Relaxed structures: Pnma SrY2O4(001) on Pm-3m TlBr(110)

2 cells of SrY2O4(001) on 3 of TlBr(110), with [010] along [1-11]; the film is strained by +0.6% and −3.5% in the plane and +0.7% along its normal. The learned potential PET-MAD placed the film on the substrate, for up to three pairs of terminations. DFT then relaxed up to 6 Å on each side of the interface, with the rest of the substrate held and the rest of the film rigid, and the same atoms of each slab alone.

The interface (21 Br, 64 O, 16 Sr, 21 Tl and 32 Y atoms), relaxed in r2SCAN+rVV10:
154
Lattice="3.9523 5.5893 0 -7.9045 5.5893 0 0 0 56" pbc="T T F"
Br -1.994 2.802 6.881
Br 1.959 2.802 6.881
Tl -3.969 5.584 6.876
Tl -0.016 5.584 6.876
Tl 3.936 5.584 6.876
Br -1.994 8.392 6.881
Tl -0.005 2.798 9.627
Br -5.939 5.594 9.618
Br -1.987 5.594 9.618
Br 1.966 5.594 9.618
Tl -3.958 8.387 9.627
Tl -0.005 8.387 9.627
Tl 0 0 12.498
Br -1.976 2.795 12.498
Br 1.976 2.795 12.498
Tl -3.952 5.589 12.498
Tl 0 5.589 12.498
Br -1.976 8.384 12.498
Tl -3.952 2.795 15.293
Tl 0 2.795 15.293
Br -5.928 5.589 15.293
Br -1.976 5.589 15.293
Br 1.976 5.589 15.293
Tl -3.952 8.384 15.293
Tl 0 0 18.088
Br -1.976 2.795 18.088
Br 1.976 2.795 18.088
Tl -3.952 5.589 18.088
Tl 0 5.589 18.088
Br -1.976 8.384 18.088
Tl -3.925 2.844 20.777
Br -5.904 5.622 20.804
Br -1.948 5.621 20.814
Tl -3.909 8.378 20.816
Tl -0.003 2.765 21.043
Br 2.017 5.515 21.064
Br -2.169 2.865 23.576
Tl -3.977 5.335 23.797
Br -2.738 9.021 23.866
Tl 2.68 5.545 24.12
Tl -0.727 6.497 24.143
Br -6.613 7.351 24.669
O -3.472 4.729 26.287
O -1.368 7.37 26.299
O -1.99 1.549 26.831
O -0.031 4.37 26.857
Sr -3.263 8.727 26.975
Sr -5.275 5.963 27.134
Y -3.689 2.79 27.343
Y -0.04 2.289 27.384
Y -1.751 5.537 27.423
Y 1.838 5.13 27.617
O -7.692 5.499 27.697
O -5.633 8.418 27.748
O -5.361 3.917 28.623
O -3.385 6.737 28.651
O -0.224 6.6 28.944
O -2.264 3.826 28.953
O 0.148 2.134 29.61
O 2.103 4.952 29.759
Y -7.515 5.454 30.032
Y -5.524 8.249 30.035
Y -3.829 4.943 30.132
Y -1.845 7.742 30.103
Sr -2.262 1.762 30.544
Sr -0.292 4.528 30.556
O -5.532 6.145 30.882
O -3.536 8.94 30.898
O -4.321 3.197 31.36
O -2.338 5.992 31.354
O -0.351 0.39 32.131
O 1.626 3.184 32.131
O -1.555 3.345 32.586
O 0.422 6.139 32.586
Sr -6.207 4.532 32.915
Sr -4.231 7.327 32.915
Y 0.127 2.152 33.381
Y -3.566 2.664 33.42
Y 2.103 4.946 33.381
Y -1.589 5.459 33.42
O -3.818 4.945 33.784
O -1.842 7.739 33.784
O -6.159 6.59 34.555
O -4.183 9.384 34.555
O -1.337 1.099 34.893
O 0.639 3.893 34.893
O -3.679 2.745 35.664
O -1.703 5.54 35.664
Y -3.931 5.024 36.028
Y -1.955 7.818 36.028
Y -7.624 5.535 36.068
Y -5.648 8.33 36.068
Sr -1.289 3.157 36.533
Sr 0.687 5.951 36.533
O -5.942 4.344 36.865
O -3.966 7.139 36.865
O 0.755 1.712 37.316
O 2.732 4.507 37.316
O -3.196 4.506 38.117
O -1.22 7.301 38.117
O -1.99 1.549 38.569
O -0.014 4.344 38.569
Sr -5.242 5.954 38.9
Sr -3.265 8.749 38.9
Y 0.02 2.227 39.405
Y -3.672 2.741 39.365
Y 1.996 5.022 39.405
Y -1.696 5.535 39.365
O -7.632 5.539 39.769
O -5.656 8.334 39.769
O -5.29 3.894 40.541
O -3.314 6.689 40.541
O -2.205 3.796 40.878
O -0.229 6.591 40.878
O 0.134 2.149 41.65
O 2.11 4.944 41.65
Y -7.519 5.459 42.014
Y -5.543 8.254 42.014
Y -3.825 4.946 42.053
Y -1.849 7.741 42.053
Sr -2.255 1.737 42.519
Sr -0.279 4.532 42.519
O -5.507 6.139 42.849
O -3.531 8.933 42.849
O -4.301 3.182 43.301
O -2.325 5.977 43.301
O -0.351 0.39 44.102
O 1.626 3.184 44.102
O -1.573 3.35 44.514
O 0.403 6.145 44.514
Sr -6.245 4.563 44.894
Sr -4.269 7.357 44.894
Y 0.121 2.153 45.348
Y 2.097 4.947 45.348
Y -3.559 2.657 45.387
Y -1.583 5.452 45.387
O -3.826 4.944 45.697
O -1.85 7.739 45.697
O -6.168 6.601 46.53
O -4.192 9.396 46.53
O -1.515 1.214 46.744
O 0.461 4.009 46.744
O -3.807 2.834 47.768
Y -4.206 5.214 47.836
O -1.831 5.629 47.768
Y -2.23 8.009 47.836
Y -7.752 5.627 48.194
Y -5.776 8.422 48.194
Sr -1.394 3.225 48.299
Sr 0.582 6.019 48.299
O -6.022 4.402 48.637
O -4.046 7.196 48.637
O 0.371 1.98 49.089
O 2.347 4.774 49.089

The strained slab of Pnma SrY2O4(001) alone (64 O, 16 Sr and 32 Y atoms), relaxed in r2SCAN+rVV10:
112
Lattice="3.9523 5.5893 0 -7.9045 5.5893 0 0 0 35.84" pbc="T T F"
O -3.557 4.763 6.563
O -1.581 7.558 6.563
O -2.057 1.606 7.006
O -0.081 4.401 7.006
Sr -5.317 6.006 7.348
Sr -3.341 8.801 7.347
Y -3.784 2.828 7.469
Y -1.808 5.623 7.468
Y -0.235 2.413 7.786
Y 1.741 5.208 7.786
O -7.739 5.623 7.868
O -5.763 8.418 7.868
O -5.44 3.998 8.886
O -3.463 6.792 8.886
O -2.213 3.811 9.114
O -0.236 6.606 9.114
O 0.13 2.154 9.926
O 2.106 4.949 9.926
Y -7.508 5.458 10.241
Y -5.532 8.253 10.242
Y -3.819 4.948 10.298
Y -1.843 7.743 10.298
Sr -2.283 1.765 10.755
Sr -0.307 4.56 10.755
O -5.521 6.149 11.099
O -3.544 8.944 11.099
O -4.309 3.198 11.547
O -2.332 5.993 11.547
O -0.344 0.39 12.329
O 1.632 3.185 12.329
O -1.548 3.345 12.785
O 0.428 6.14 12.785
Sr -6.2 4.533 13.113
Sr -4.224 7.327 13.113
Y 0.134 2.152 13.579
Y -3.559 2.664 13.618
Y 2.11 4.947 13.579
Y -1.583 5.459 13.618
O -3.812 4.945 13.982
O -1.836 7.74 13.982
O -6.152 6.59 14.753
O -4.176 9.385 14.753
O -1.331 1.099 15.091
O 0.645 3.894 15.091
O -3.672 2.745 15.862
O -1.696 5.54 15.862
Y -3.925 5.024 16.227
Y -1.949 7.819 16.227
Y -7.617 5.536 16.267
Y -5.641 8.331 16.267
Sr -1.283 3.157 16.732
Sr 0.693 5.952 16.732
O -5.936 4.345 17.064
O -3.959 7.139 17.064
O 0.762 1.713 17.514
O 2.738 4.507 17.514
O -3.19 4.507 18.316
O -1.214 7.301 18.316
O -1.984 1.549 18.767
O -0.008 4.344 18.767
Sr -5.235 5.955 19.099
Sr -3.259 8.749 19.099
Y 0.027 2.228 19.604
Y -3.665 2.741 19.564
Y 2.003 5.022 19.604
Y -1.689 5.536 19.564
O -7.626 5.54 19.968
O -5.649 8.334 19.968
O -5.284 3.894 20.74
O -3.308 6.689 20.74
O -2.199 3.796 21.077
O -0.223 6.591 21.077
O 0.14 2.15 21.849
O 2.116 4.944 21.849
Y -7.513 5.46 22.213
Y -5.537 8.254 22.213
Y -3.819 4.947 22.252
Y -1.843 7.742 22.252
Sr -2.249 1.738 22.718
Sr -0.273 4.532 22.718
O -5.5 6.139 23.048
O -3.524 8.934 23.048
O -4.294 3.183 23.5
O -2.318 5.977 23.5
O -0.344 0.39 24.3
O 1.632 3.185 24.3
O -1.567 3.351 24.713
O 0.409 6.145 24.713
Sr -6.239 4.563 25.092
Sr -4.263 7.358 25.092
Y 0.128 2.153 25.547
Y 2.104 4.948 25.547
Y -3.553 2.658 25.586
Y -1.576 5.452 25.586
O -3.82 4.945 25.896
O -1.843 7.74 25.896
O -6.162 6.602 26.729
O -4.186 9.396 26.729
O -1.509 1.215 26.943
O 0.468 4.009 26.943
O -3.8 2.835 27.967
Y -4.2 5.215 28.035
O -1.824 5.63 27.967
Y -2.224 8.009 28.035
Y -7.746 5.628 28.393
Y -5.77 8.422 28.393
Sr -1.388 3.225 28.498
Sr 0.588 6.02 28.498
O -6.015 4.402 28.835
O -4.039 7.197 28.835
O 0.378 1.98 29.288
O 2.354 4.775 29.288
